Relaxed point defects in ZnTiN2 (Pm)

Each is one defect in a periodic cell, named by the atoms that it adds and removes. Nearby atoms may have rearranged, and its site needn't be the most stable one. Unless it was free, the lattice is the bulk crystal's, which may come from another functional.

N in place of one Zn atom (N49Ti24Zn23, charge -3), loosely relaxed in r2SCAN+rVV10:
96
Lattice="11.2973 0 -0.0086 5.6487 9.7934 -0.0043 5.6227 0 10.3676" pbc="T T T"
Ti 3.265 1.579 0.039
Zn 3.273 4.877 0.012
Zn 8.922 4.917 0.008
Ti 8.915 8.217 0.037
Zn 6.117 0 0.055
N 7.738 9.79 0.145
N 8.902 1.735 1.894
N 6.193 3.303 1.905
N 11.823 3.283 1.895
N 6.177 6.511 1.897
N 11.844 6.492 1.902
N 14.55 8.061 1.89
N 6.115 0.001 2.01
N 3.294 1.791 2.01
N 8.87 4.899 2.043
N 14.521 4.896 2.04
N 8.945 7.999 2.004
Zn 2.314 0.003 2.46
Zn 10.833 1.599 2.509
Ti 7.981 3.267 2.529
Ti 13.632 6.526 2.527
Zn 16.48 8.193 2.505
Zn 7.957 0.002 2.579
Zn 5.218 1.585 2.592
Ti 13.619 3.26 2.57
Zn 5.164 4.904 2.593
Zn 10.812 4.891 2.589
Ti 7.969 6.533 2.581
Zn 10.869 8.208 2.587
N 11.756 -0.001 2.894
N 7.903 3.247 4.495
N 13.554 3.2 4.539
N 13.553 6.549 4.494
N 7.904 6.595 4.549
N 8.125 0 4.602
N 5.153 1.735 4.626
N 10.666 1.924 4.636
N 16.478 4.848 4.626
N 10.828 4.945 4.63
N 16.316 7.869 4.63
N 10.805 8.059 4.622
N 2.648 -0.001 4.681
Zn 11.748 -0.001 4.94
Ti 14.558 8.123 5.147
Zn 6.104 0.001 5.211
Ti 14.622 1.638 5.184
Ti 8.906 1.671 5.151
Ti 6.082 3.261 5.199
Ti 11.705 3.324 5.219
Zn 8.905 4.912 5.196
Zn 14.554 4.883 5.192
Ti 11.73 6.532 5.194
Ti 17.352 6.469 5.216
Ti 8.977 8.156 5.187
N 11.685 -0.001 6.954
N 8.893 1.797 7.037
N 14.541 7.996 7.033
N 6.039 0 7.15
N 14.538 1.744 7.098
N 6.177 3.283 7.109
N 11.818 3.305 7.131
N 11.831 6.51 7.104
N 17.47 6.488 7.13
N 8.89 8.047 7.101
N 8.862 4.905 7.229
N 14.512 4.89 7.226
Zn 7.889 0.002 7.547
Zn 13.495 0.001 7.667
Zn 10.82 1.539 7.748
Ti 7.971 3.267 7.741
Ti 13.617 3.26 7.737
Ti 7.971 6.532 7.748
Ti 13.622 6.526 7.742
Zn 16.468 8.255 7.745
Zn 5.176 1.55 7.833
Zn 10.797 4.915 7.8
Zn 16.447 4.879 7.798
Zn 10.826 8.242 7.826
N 8.598 0.002 9.332
N 13.71 0 9.72
N 7.919 3.174 9.702
N 13.55 3.227 9.705
N 13.567 6.622 9.705
N 19.2 6.568 9.708
N 10.776 1.737 9.809
N 16.28 1.858 9.78
N 10.825 4.892 9.825
N 16.475 4.901 9.823
N 10.632 7.937 9.782
N 16.43 8.061 9.804
Ti 14.536 1.62 10.339
Ti 20.189 8.176 10.334
Ti 11.701 3.265 10.355
Ti 17.347 3.25 10.352
Ti 11.694 6.543 10.355
Ti 17.35 6.529 10.351

N in place of one Zn atom (N49Ti24Zn23, charge +2, atomic moments summing to 0.8 μB), loosely relaxed in r2SCAN+rVV10:
96
Lattice="11.2973 0 -0.0086 5.6487 9.7934 -0.0043 5.6227 0 10.3676" pbc="T T T"
Ti 3.329 1.646 0.026
Ti 11.758 6.531 -0.01
Ti 14.623 8.186 -0.004
Ti 8.962 8.155 0.061
Zn 11.79 9.786 0.072
N 8.949 1.666 1.905
N 3.373 1.921 1.878
N 6.24 3.28 1.903
N 11.868 3.273 1.88
N 6.208 6.497 1.886
N 11.884 6.522 1.899
N 8.961 7.907 1.924
N 14.63 8.115 1.915
N 8.915 4.816 2.028
N 14.55 4.971 2.026
N 11.777 9.787 2.014
Ti 13.681 3.319 2.52
Ti 8.018 6.455 2.525
Ti 13.66 6.576 2.541
N 17.706 9.768 2.489
Zn 5.21 1.558 2.583
Zn 10.804 1.739 2.576
Ti 8.012 3.218 2.551
Zn 5.189 4.866 2.572
Zn 10.858 4.918 2.558
Zn 16.504 8.052 2.608
Zn 10.829 8.239 2.578
Zn 13.585 9.777 2.623
N 12.973 0.336 3.203
N 19.215 9.764 4.292
N 7.933 3.183 4.531
N 13.607 3.216 4.52
N 7.952 6.541 4.522
N 13.577 6.598 4.522
N 10.759 1.706 4.608
N 10.877 4.884 4.612
N 16.517 4.895 4.616
N 10.746 8.083 4.642
N 16.409 8.062 4.618
N 5.108 1.69 4.651
N 13.727 9.784 4.676
Ti 14.583 1.644 5.078
Ti 8.909 8.125 5.054
Ti 8.927 1.619 5.192
Ti 6.077 3.261 5.168
Ti 11.736 3.26 5.167
Zn 8.95 4.86 5.198
Zn 14.584 4.921 5.194
Ti 11.725 6.521 5.164
Ti 17.387 6.511 5.177
Ti 14.573 8.156 5.189
Zn 11.763 9.775 5.379
Zn 17.128 9.771 5.414
N 8.87 8.086 6.946
N 14.527 1.698 6.963
N 8.911 1.744 7.091
N 6.185 3.293 7.069
N 11.838 3.29 7.064
N 11.836 6.488 7.068
N 17.486 6.495 7.076
N 14.566 8.034 7.085
N 8.867 4.912 7.227
N 14.513 4.877 7.225
N 17.385 9.79 7.276
N 11.756 9.782 7.378
Zn 5.135 1.641 7.692
Ti 13.628 3.234 7.701
Ti 7.98 3.272 7.734
Ti 13.629 6.516 7.737
Ti 7.983 6.555 7.704
Zn 10.774 8.133 7.68
Zn 13.692 9.779 7.738
Zn 19.243 9.785 7.736
Zn 10.838 1.61 7.818
Zn 10.812 4.887 7.781
Zn 16.459 4.894 7.779
Zn 16.486 8.181 7.827
N 7.924 3.215 9.698
N 13.584 3.164 9.672
N 13.574 6.585 9.705
N 19.234 6.632 9.671
Zn 11.796 9.786 9.689
N 10.775 1.727 9.823
N 16.405 1.714 9.794
N 10.86 4.895 9.811
N 16.512 4.893 9.81
N 10.755 8.069 9.795
N 16.404 8.06 9.835
N 19.422 9.787 9.757
N 13.777 9.792 9.854
Ti 17.373 3.261 10.341
Ti 11.723 6.524 10.349
Ti 14.591 1.601 10.354
Ti 11.733 3.261 10.36
Zn 8.922 4.924 10.362
Zn 14.572 4.871 10.357

N in place of one Zn atom (N49Ti24Zn23, charge -2, atomic moments summing to 0.8 μB), loosely relaxed in r2SCAN+rVV10:
96
Lattice="11.2973 0 -0.0086 5.6487 9.7934 -0.0043 5.6227 0 10.3676" pbc="T T T"
Ti 3.267 1.658 0.009
Zn 3.274 4.909 0.018
Zn 8.923 4.887 0.015
Ti 8.918 8.135 0.009
Zn 6.114 0.001 0.063
N 7.765 9.792 0.155
N 8.903 1.735 1.899
N 6.19 3.299 1.896
N 11.827 3.289 1.899
N 6.179 6.504 1.903
N 11.841 6.495 1.893
N 14.552 8.062 1.896
N 6.11 0.001 2.013
N 3.292 1.789 1.96
N 8.867 4.9 2.047
N 14.516 4.896 2.042
N 8.943 8.001 1.959
Zn 2.351 0.001 2.531
Zn 10.837 1.596 2.51
Ti 7.978 3.265 2.532
Ti 13.629 6.529 2.529
Zn 16.485 8.195 2.507
Zn 7.953 0.003 2.583
Zn 5.212 1.587 2.591
Ti 13.618 3.259 2.569
Zn 5.162 4.896 2.595
Zn 10.811 4.899 2.59
Ti 7.968 6.534 2.579
Zn 10.864 8.207 2.586
N 17.42 9.792 2.875
N 7.903 3.243 4.5
N 13.561 3.191 4.534
N 7.911 6.603 4.543
N 13.552 6.552 4.497
N 8.124 0 4.614
N 5.15 1.733 4.625
N 10.67 1.914 4.638
N 16.48 4.85 4.625
N 10.831 4.943 4.628
N 16.321 7.877 4.632
N 10.802 8.061 4.621
N 2.656 -0.001 4.671
Zn 17.397 9.792 4.929
Ti 14.561 8.124 5.148
Zn 6.095 0.001 5.22
Ti 14.625 1.638 5.2
Ti 8.91 1.671 5.153
Ti 6.079 3.261 5.199
Ti 11.708 3.321 5.211
Zn 8.905 4.913 5.192
Zn 14.554 4.881 5.187
Ti 11.728 6.532 5.194
Ti 17.356 6.471 5.211
Ti 8.98 8.156 5.202
N 11.698 -0.001 6.954
N 14.538 8.013 7.047
N 14.543 1.743 7.11
N 8.889 1.781 7.053
N 6.177 3.285 7.109
N 11.823 3.304 7.125
N 11.829 6.509 7.106
N 17.474 6.49 7.126
N 8.895 8.05 7.113
N 6.051 0 7.17
N 8.863 4.904 7.227
N 14.512 4.892 7.223
Zn 7.921 0.002 7.483
Zn 13.5 0.001 7.68
Zn 10.834 1.544 7.723
Ti 7.968 3.273 7.732
Ti 13.619 3.261 7.739
Ti 7.973 6.533 7.748
Ti 13.619 6.522 7.731
Zn 16.482 8.249 7.719
Zn 5.181 1.551 7.843
Zn 10.799 4.909 7.794
Zn 16.448 4.885 7.793
Zn 10.83 8.241 7.836
N 14.14 9.791 9.374
N 13.707 0.001 9.733
N 7.91 3.207 9.702
N 13.544 3.215 9.709
N 13.558 6.589 9.702
N 19.194 6.582 9.71
N 10.745 1.725 9.796
N 16.295 1.853 9.793
N 10.821 4.877 9.823
N 16.47 4.916 9.821
N 10.648 7.94 9.796
N 16.397 8.071 9.793
Ti 14.544 1.617 10.345
Ti 17.346 6.538 10.349
Ti 20.196 8.181 10.342
Ti 11.698 3.256 10.353
Ti 17.336 3.266 10.357
Ti 11.685 6.526 10.361

N in place of one Ti atom (N49Ti23Zn24, charge +1), loosely relaxed in r2SCAN+rVV10:
96
Lattice="11.2973 0 -0.0086 5.6487 9.7934 -0.0043 5.6227 0 10.3676" pbc="T T T"
Ti 8.919 1.632 0.001
Zn 8.879 4.884 0.002
Ti 6.095 6.528 0.006
Ti 8.992 8.193 -0.008
Ti 14.627 8.152 0.004
Zn 0.345 0.074 0.096
Ti 5.965 3.235 0.054
Zn 11.902 9.592 0.082
N 3.638 1.227 0.2
N 3.383 1.576 1.502
N 8.922 1.745 1.912
N 6.156 3.31 1.914
N 11.904 3.285 1.89
N 6.206 6.513 1.912
N 11.862 6.49 1.9
N 8.959 8.045 1.878
N 14.569 8.035 1.915
N 11.772 0.009 2.001
N 14.514 4.85 2.015
N 8.883 4.893 2.041
N 11.783 9.79 1.979
Ti 13.697 3.164 2.375
Ti 7.985 3.268 2.532
Ti 8.003 6.532 2.541
Zn 7.964 9.762 2.518
Zn 7.975 0.001 2.599
Zn 5.244 1.555 2.593
Zn 10.867 1.595 2.592
Zn 5.15 4.93 2.606
Zn 10.844 4.876 2.584
Ti 13.647 6.504 2.553
Zn 10.88 8.207 2.601
Zn 16.503 8.234 2.61
N 13.611 3.148 4.379
N 7.93 3.215 4.496
N 7.942 6.615 4.509
N 13.589 6.592 4.534
N 8.113 0.004 4.631
N 13.764 0.018 4.561
N 5.103 1.708 4.592
N 10.773 1.729 4.624
N 10.878 4.886 4.623
N 16.495 4.915 4.622
N 10.789 8.087 4.635
N 16.413 8.091 4.648
Ti 11.764 3.249 5.142
Ti 8.941 1.646 5.175
Ti 14.586 1.625 5.173
Ti 6.07 3.276 5.154
Zn 8.936 4.906 5.187
Zn 14.555 4.857 5.175
Ti 11.733 6.524 5.182
Ti 17.381 6.54 5.17
Ti 8.956 8.19 5.161
Ti 14.588 8.18 5.206
Zn 6.144 0.007 5.333
Zn 11.776 0.023 5.303
N 6.148 3.308 7.037
N 8.889 1.771 7.065
N 14.524 1.757 7.08
N 11.803 3.248 7.075
N 11.827 6.502 7.093
N 17.485 6.503 7.076
N 8.916 8.089 7.064
N 14.535 8.097 7.129
N 8.87 4.935 7.21
N 14.474 4.888 7.223
N 6.141 0.025 7.299
N 11.737 0.018 7.265
Ti 7.938 3.31 7.748
Ti 13.617 6.544 7.731
Ti 7.988 6.558 7.719
Zn 13.598 0.012 7.756
Zn 7.995 0.12 7.818
Zn 10.728 1.541 7.818
Zn 5.167 1.615 7.764
Ti 13.576 3.256 7.751
Zn 10.804 4.879 7.764
Zn 16.435 4.901 7.76
Zn 10.845 8.221 7.771
Zn 16.491 8.193 7.757
N 7.765 3.4 9.62
N 13.438 3.163 9.737
N 13.564 6.641 9.712
N 19.226 6.625 9.688
N 16.343 1.738 9.783
N 10.84 4.879 9.834
N 16.414 4.914 9.806
N 16.413 8.026 9.818
N 10.781 8.079 9.822
N 19.42 9.773 9.795
N 10.325 1.726 9.946
N 8.497 0.275 9.967
Ti 17.354 3.29 10.318
Zn 8.873 4.871 10.337
Ti 17.373 6.475 10.353

N in place of one Ti atom (N49Ti23Zn24, charge -1), loosely relaxed in r2SCAN+rVV10:
96
Lattice="11.2973 0 -0.0086 5.6487 9.7934 -0.0043 5.6227 0 10.3676" pbc="T T T"
Ti 11.732 3.262 -0.01
Zn 3.262 4.849 0.043
Ti 11.768 6.444 0.019
Ti 6.098 6.505 -0.003
Zn 11.817 9.697 0.026
Zn 0.391 0.054 0.07
N 6.163 3.267 1.848
N 8.917 1.737 1.891
N 11.831 3.254 1.91
N 6.215 6.491 1.898
N 11.864 6.482 1.929
N 8.95 8.061 1.876
N 14.577 8.075 1.888
N 8.86 4.887 2.027
N 11.775 9.792 1.968
N 17.439 9.768 1.974
N 14.557 4.934 2.057
Ti 7.97 3.249 2.51
Ti 8.008 6.541 2.53
Zn 2.32 0.006 2.566
Zn 7.957 0.002 2.577
Zn 5.201 1.544 2.599
Zn 10.877 1.567 2.572
Ti 13.614 3.306 2.639
Zn 5.179 4.885 2.592
Zn 10.82 4.859 2.577
Ti 13.665 6.544 2.552
Zn 10.875 8.215 2.586
Zn 16.512 8.205 2.572
N 3.25 1.759 2.656
N 7.941 3.203 4.48
N 7.931 6.592 4.502
N 13.595 6.621 4.535
N 10.768 1.708 4.627
N 13.508 3.329 4.623
N 10.83 4.916 4.627
N 16.509 4.893 4.619
N 10.789 8.08 4.633
N 16.412 8.058 4.612
N 13.769 9.782 4.617
N 5.21 1.679 4.699
N 19.379 9.715 4.666
Ti 14.592 1.624 4.879
Ti 8.939 1.631 5.159
Ti 6.096 3.257 5.181
Ti 11.684 3.285 5.211
Zn 8.901 4.897 5.183
Zn 14.591 4.935 5.226
Ti 11.733 6.528 5.17
Ti 17.381 6.516 5.166
Ti 8.954 8.147 5.195
Ti 14.603 8.176 5.199
Zn 11.795 9.773 5.338
Zn 17.416 9.772 5.268
N 14.522 1.751 6.94
N 8.895 1.748 7.06
N 6.156 3.293 7.069
N 11.764 3.267 7.127
N 11.835 6.489 7.082
N 17.48 6.483 7.074
N 8.912 8.047 7.105
N 14.555 8.078 7.122
N 8.861 4.926 7.203
N 17.4 9.757 7.224
N 14.51 4.904 7.255
N 11.774 9.786 7.305
Zn 10.795 1.544 7.647
Zn 13.619 0.043 7.697
Zn 7.989 0.071 7.725
Zn 5.116 1.587 7.716
Ti 13.612 3.22 7.656
Ti 7.974 6.532 7.748
Ti 13.623 6.534 7.735
Ti 7.939 3.304 7.756
Zn 10.786 4.901 7.781
Zn 16.458 4.881 7.806
Zn 10.839 8.189 7.779
Zn 16.503 8.169 7.779
N 7.741 3.475 9.603
N 13.474 3.142 9.663
N 13.564 6.628 9.703
N 19.236 6.61 9.709
N 16.356 1.709 9.761
N 10.841 4.852 9.829
N 16.411 4.89 9.839
N 16.451 7.975 9.824
N 10.78 8.055 9.821
N 19.407 9.781 9.763
N 8.624 0.219 9.85
N 10.521 1.527 9.883
N 9.225 1.362 10.124
Ti 14.553 1.622 10.339
Ti 11.608 3.183 10.341
Zn 14.488 4.858 10.349
Ti 14.657 8.181 10.34
Ti 20.238 8.167 10.349

N in place of one Ti atom (N49Ti23Zn24, charge -3), loosely relaxed in r2SCAN+rVV10:
96
Lattice="11.2973 0 -0.0086 5.6487 9.7934 -0.0043 5.6227 0 10.3676" pbc="T T T"
Zn 0.271 0.055 0.044
Zn 3.309 4.808 0.014
Ti 11.773 6.509 -0.006
Zn 6.11 0.051 0.08
N 3.122 0.413 0.068
Ti 9.071 8.219 0.097
N 8.919 1.723 1.873
N 6.233 3.266 1.941
N 11.836 3.255 1.903
N 6.205 6.5 1.907
N 11.876 6.479 1.911
N 14.578 8.077 1.886
N 8.888 4.885 2.04
N 14.583 4.939 2.039
N 8.93 8.028 2.003
N 11.78 9.757 2.028
N 17.418 9.775 1.959
Zn 5.205 1.567 2.504
Ti 8.006 3.241 2.549
Ti 13.674 6.542 2.533
Zn 2.3 0.03 2.569
Zn 7.968 0.012 2.573
Zn 10.864 1.571 2.563
N 3.26 1.766 2.648
Ti 13.634 3.316 2.603
Zn 5.21 4.872 2.586
Zn 10.836 4.864 2.575
Ti 7.989 6.504 2.557
Zn 10.877 8.182 2.598
Zn 16.515 8.202 2.568
N 7.972 3.191 4.528
N 7.926 6.567 4.535
N 13.6 6.63 4.513
N 8.132 0.001 4.63
N 10.778 1.724 4.604
N 13.526 3.354 4.584
N 10.84 4.931 4.626
N 16.521 4.9 4.63
N 10.782 8.057 4.634
N 16.425 8.067 4.608
N 5.207 1.718 4.682
N 19.383 9.732 4.655
Ti 14.603 1.649 4.861
Ti 8.972 1.626 5.193
Ti 6.117 3.266 5.191
Ti 11.705 3.299 5.195
Zn 8.922 4.884 5.214
Zn 14.599 4.952 5.218
Ti 11.749 6.533 5.182
Ti 17.38 6.523 5.18
Ti 8.943 8.148 5.175
Ti 14.612 8.181 5.181
Zn 11.755 9.783 5.241
Zn 11.767 0.017 5.264
N 14.518 1.78 6.911
N 8.911 1.714 7.093
N 6.19 3.3 7.091
N 11.809 3.322 7.075
N 11.855 6.521 7.089
N 17.48 6.501 7.083
N 8.892 8.051 7.081
N 14.558 8.103 7.096
N 6.041 0.003 7.193
N 11.738 0.019 7.19
N 8.871 4.903 7.23
N 14.531 4.948 7.236
Zn 7.898 0.049 7.585
Zn 13.597 0.074 7.696
Zn 5.106 1.608 7.695
Ti 13.636 3.259 7.651
Ti 7.982 6.527 7.736
Ti 7.977 3.261 7.802
Zn 10.813 4.915 7.793
Zn 16.469 4.889 7.805
Ti 13.64 6.564 7.772
Zn 10.818 8.203 7.77
Zn 16.509 8.23 7.778
Zn 10.807 1.569 7.861
N 13.62 3.222 9.633
N 16.352 1.748 9.736
N 7.812 3.345 9.666
N 13.576 6.608 9.721
N 19.236 6.598 9.69
N 13.496 9.662 9.746
N 19.433 9.788 9.742
N 10.98 1.754 9.793
N 10.843 4.943 9.802
N 16.476 4.919 9.832
N 16.471 8.044 9.791
N 10.737 8.068 9.792
Ti 14.553 1.642 10.316
Ti 11.735 3.253 10.338
Ti 20.219 8.174 10.335
Ti 17.375 3.266 10.354
Zn 14.54 4.902 10.355
Ti 11.732 6.534 10.354

N in place of one Ti atom (N49Ti23Zn24, charge -5), loosely relaxed in r2SCAN+rVV10:
96
Lattice="11.2973 0 -0.0086 5.6487 9.7934 -0.0043 5.6227 0 10.3676" pbc="T T T"
Ti 11.77 3.248 -0.009
Zn 3.307 4.844 0.004
Zn 8.928 4.911 -0.006
Zn 5.985 9.785 0.026
Zn 5.987 0.052 0.069
Ti 9.006 8.266 0.181
N 3.136 0.297 0.285
N 8.918 1.712 1.857
N 6.237 3.275 1.95
N 11.839 3.255 1.913
N 6.179 6.504 1.893
N 11.877 6.479 1.906
N 14.57 8.088 1.885
N 8.896 4.837 2.046
N 14.579 4.959 2.036
N 11.762 9.763 2.016
N 17.393 9.789 1.981
N 8.947 7.91 2.137
Zn 2.357 0.173 2.232
Zn 7.959 0.014 2.544
Zn 5.237 1.585 2.532
Ti 13.666 6.56 2.526
Zn 10.852 1.579 2.571
Ti 8.011 3.217 2.558
Ti 13.624 3.365 2.644
Zn 5.204 4.881 2.584
Zn 10.833 4.869 2.573
Ti 7.968 6.448 2.592
Zn 10.885 8.179 2.603
Zn 16.523 8.201 2.56
N 3.3 1.855 2.724
N 7.974 3.182 4.54
N 13.596 6.629 4.502
N 8.135 0.009 4.59
N 10.766 1.731 4.613
N 13.507 3.382 4.611
N 10.829 4.937 4.626
N 16.509 4.891 4.631
N 7.897 6.533 4.571
N 10.804 8.064 4.64
N 16.429 8.057 4.597
N 19.402 9.753 4.637
N 5.227 1.71 4.698
Ti 14.605 1.652 4.835
Ti 8.937 8.156 5.097
Zn 11.786 0.007 5.213
Ti 8.964 1.613 5.216
Ti 6.119 3.261 5.197
Ti 11.69 3.306 5.207
Zn 8.918 4.875 5.228
Zn 14.593 4.97 5.232
Ti 11.752 6.535 5.183
Ti 17.361 6.515 5.202
Ti 14.613 8.186 5.165
Zn 11.803 9.779 5.251
N 14.524 1.782 6.92
N 8.889 8.058 7.022
N 14.58 8.069 7.046
N 8.911 1.72 7.103
N 6.19 3.296 7.095
N 11.8 3.33 7.08
N 11.851 6.52 7.083
N 17.47 6.494 7.101
N 6.089 0 7.181
N 11.727 0.004 7.151
N 8.868 4.906 7.238
N 14.533 4.942 7.239
Ti 13.638 3.258 7.647
Zn 13.585 0.071 7.67
Zn 5.117 1.573 7.698
Ti 7.984 6.548 7.712
Zn 10.813 8.228 7.739
Zn 7.929 0.047 7.785
Zn 10.813 1.564 7.841
Ti 7.977 3.259 7.807
Zn 10.81 4.923 7.801
Zn 16.465 4.879 7.815
Ti 13.644 6.574 7.777
Zn 16.484 8.237 7.801
N 13.648 3.234 9.624
N 13.766 0.003 9.72
N 16.368 1.732 9.742
N 7.821 3.372 9.666
N 13.569 6.56 9.703
N 19.229 6.61 9.665
N 13.458 9.608 9.718
N 11.056 1.797 9.75
N 16.482 4.894 9.837
N 10.844 4.954 9.801
N 10.684 8.04 9.753
N 16.45 8.023 9.803
Ti 14.561 1.631 10.296
Ti 11.769 3.281 10.337
Ti 17.386 6.511 10.341
Ti 11.733 6.556 10.347
Ti 20.198 8.193 10.328

N in place of one Ti atom (N49Ti23Zn24, charge -2, atomic moments summing to 0.8 μB), loosely relaxed in r2SCAN+rVV10:
96
Lattice="11.2973 0 -0.0086 5.6487 9.7934 -0.0043 5.6227 0 10.3676" pbc="T T T"
Zn 3.267 4.844 0.041
Ti 11.759 6.46 0.01
Zn 11.8 9.743 0.041
Zn 0.366 0.041 0.07
N 8.917 1.732 1.876
N 6.171 3.256 1.85
N 11.83 3.255 1.909
N 6.21 6.492 1.896
N 11.863 6.482 1.926
N 8.941 8.061 1.895
N 14.578 8.074 1.884
N 8.857 4.884 2.022
N 11.775 9.788 1.986
N 17.437 9.773 1.973
N 14.561 4.931 2.058
Zn 2.326 0.011 2.544
Ti 7.967 3.241 2.507
Ti 8.006 6.539 2.526
Ti 13.664 6.543 2.544
Zn 7.957 0.004 2.58
Zn 5.201 1.551 2.586
Zn 10.871 1.571 2.571
Ti 13.612 3.309 2.646
Zn 5.188 4.872 2.582
Zn 10.816 4.86 2.574
Zn 10.871 8.213 2.587
Zn 16.515 8.203 2.57
N 3.249 1.765 2.698
N 7.942 3.195 4.483
N 7.929 6.584 4.502
N 13.594 6.618 4.525
N 10.768 1.707 4.615
N 13.501 3.336 4.627
N 10.827 4.914 4.624
N 16.511 4.889 4.615
N 10.788 8.077 4.635
N 16.416 8.055 4.607
N 13.774 9.781 4.613
N 5.214 1.674 4.705
N 19.379 9.711 4.665
Ti 14.594 1.621 4.87
Ti 8.945 1.625 5.174
Ti 6.098 3.252 5.182
Ti 11.679 3.281 5.217
Zn 8.899 4.888 5.183
Zn 14.593 4.937 5.223
Ti 11.732 6.525 5.167
Ti 17.381 6.513 5.164
Ti 8.951 8.143 5.19
Ti 14.604 8.173 5.195
Zn 11.812 9.771 5.338
Zn 17.412 9.781 5.267
N 14.529 1.744 6.94
N 8.89 1.75 7.063
N 6.157 3.291 7.07
N 11.771 3.266 7.121
N 11.831 6.486 7.075
N 17.482 6.483 7.072
N 8.912 8.048 7.101
N 14.561 8.054 7.103
N 8.861 4.924 7.202
N 14.513 4.903 7.249
N 17.386 9.775 7.211
N 11.804 9.78 7.298
Ti 13.618 3.216 7.646
Zn 13.604 0.045 7.692
Zn 5.125 1.57 7.706
Ti 7.976 6.531 7.744
Ti 13.622 6.531 7.734
Zn 8.008 0.069 7.823
Zn 10.78 1.547 7.758
Ti 7.943 3.295 7.762
Zn 10.787 4.894 7.782
Zn 16.458 4.879 7.802
Zn 10.845 8.196 7.769
Zn 16.503 8.182 7.78
N 13.49 3.143 9.647
N 7.741 3.471 9.609
N 13.549 6.624 9.696
N 19.232 6.61 9.704
N 8.649 0.185 9.814
N 10.524 1.601 9.843
N 16.365 1.707 9.754
N 10.833 4.864 9.824
N 16.409 4.896 9.835
N 16.469 8.001 9.823
N 10.766 8.059 9.812
N 19.402 9.784 9.758
N 9.222 1.345 10.231
Ti 14.555 1.624 10.325
Ti 11.607 3.163 10.312
Zn 14.482 4.864 10.342
Ti 14.649 8.205 10.339
Ti 20.228 8.168 10.343
Ti 17.355 3.265 10.356
Ti 11.712 6.504 10.358

N in place of one Ti atom (N49Ti23Zn24, charge -4, atomic moments summing to 0.8 μB), loosely relaxed in r2SCAN+rVV10:
96
Lattice="11.2973 0 -0.0086 5.6487 9.7934 -0.0043 5.6227 0 10.3676" pbc="T T T"
Zn 0.314 0.022 0.029
Ti 11.767 3.258 -0.009
Zn 3.309 4.827 0.012
Zn 8.924 4.899 -0.007
Zn 6.08 0.052 0.075
Ti 9.042 8.221 0.114
N 3.072 0.332 0.237
N 8.921 1.717 1.863
N 6.241 3.272 1.948
N 11.842 3.258 1.912
N 6.19 6.503 1.9
N 11.877 6.48 1.907
N 14.576 8.084 1.884
N 8.893 4.862 2.045
N 14.58 4.952 2.041
N 8.936 7.968 2.047
N 11.777 9.758 2.024
N 17.399 9.786 1.969
Zn 2.341 0.125 2.346
Zn 5.236 1.576 2.529
Ti 13.671 6.555 2.532
Zn 7.971 0.014 2.562
Zn 10.859 1.579 2.571
Ti 8.014 3.228 2.557
Ti 13.63 3.345 2.638
Zn 5.207 4.876 2.585
Zn 10.836 4.867 2.576
Ti 7.976 6.479 2.57
Zn 10.874 8.183 2.596
Zn 16.521 8.207 2.567
N 3.295 1.827 2.699
N 7.974 3.186 4.538
N 7.912 6.551 4.546
N 13.595 6.632 4.508
N 8.137 0.004 4.61
N 10.767 1.73 4.612
N 13.511 3.375 4.608
N 10.834 4.936 4.627
N 16.514 4.896 4.63
N 10.788 8.061 4.631
N 16.423 8.062 4.604
N 19.394 9.744 4.629
N 5.221 1.71 4.692
Ti 14.602 1.651 4.84
Ti 8.935 8.157 5.132
Zn 11.781 0.016 5.229
Ti 8.967 1.618 5.213
Ti 6.117 3.261 5.192
Ti 11.693 3.303 5.208
Zn 8.92 4.883 5.22
Zn 14.596 4.965 5.227
Ti 11.747 6.537 5.183
Ti 17.37 6.52 5.187
Ti 14.61 8.183 5.178
Zn 11.787 9.778 5.247
N 14.52 1.779 6.913
N 8.885 8.056 7.049
N 8.908 1.716 7.106
N 6.188 3.297 7.092
N 11.8 3.325 7.085
N 11.849 6.521 7.087
N 17.475 6.498 7.089
N 14.565 8.079 7.073
N 6.067 0.001 7.182
N 11.73 0.012 7.163
N 8.868 4.907 7.232
N 14.533 4.944 7.239
Ti 13.636 3.255 7.645
Zn 7.911 0.047 7.723
Zn 13.588 0.074 7.68
Zn 5.112 1.587 7.694
Ti 7.981 6.539 7.724
Ti 7.974 3.261 7.803
Zn 10.807 4.919 7.799
Zn 16.469 4.884 7.809
Ti 13.639 6.565 7.773
Zn 10.811 8.221 7.75
Zn 16.496 8.233 7.781
Zn 10.807 1.562 7.858
N 13.635 3.228 9.626
N 13.778 -0.001 9.73
N 16.365 1.742 9.739
N 7.816 3.367 9.663
N 13.57 6.578 9.716
N 19.231 6.605 9.68
N 13.473 9.601 9.713
N 11.026 1.768 9.777
N 10.843 4.944 9.803
N 16.479 4.909 9.836
N 16.465 8.045 9.796
N 10.709 8.052 9.771
Ti 14.561 1.638 10.304
Ti 11.754 3.261 10.34
Ti 11.726 6.541 10.348
Ti 20.21 8.182 10.33
Ti 17.391 6.511 10.352
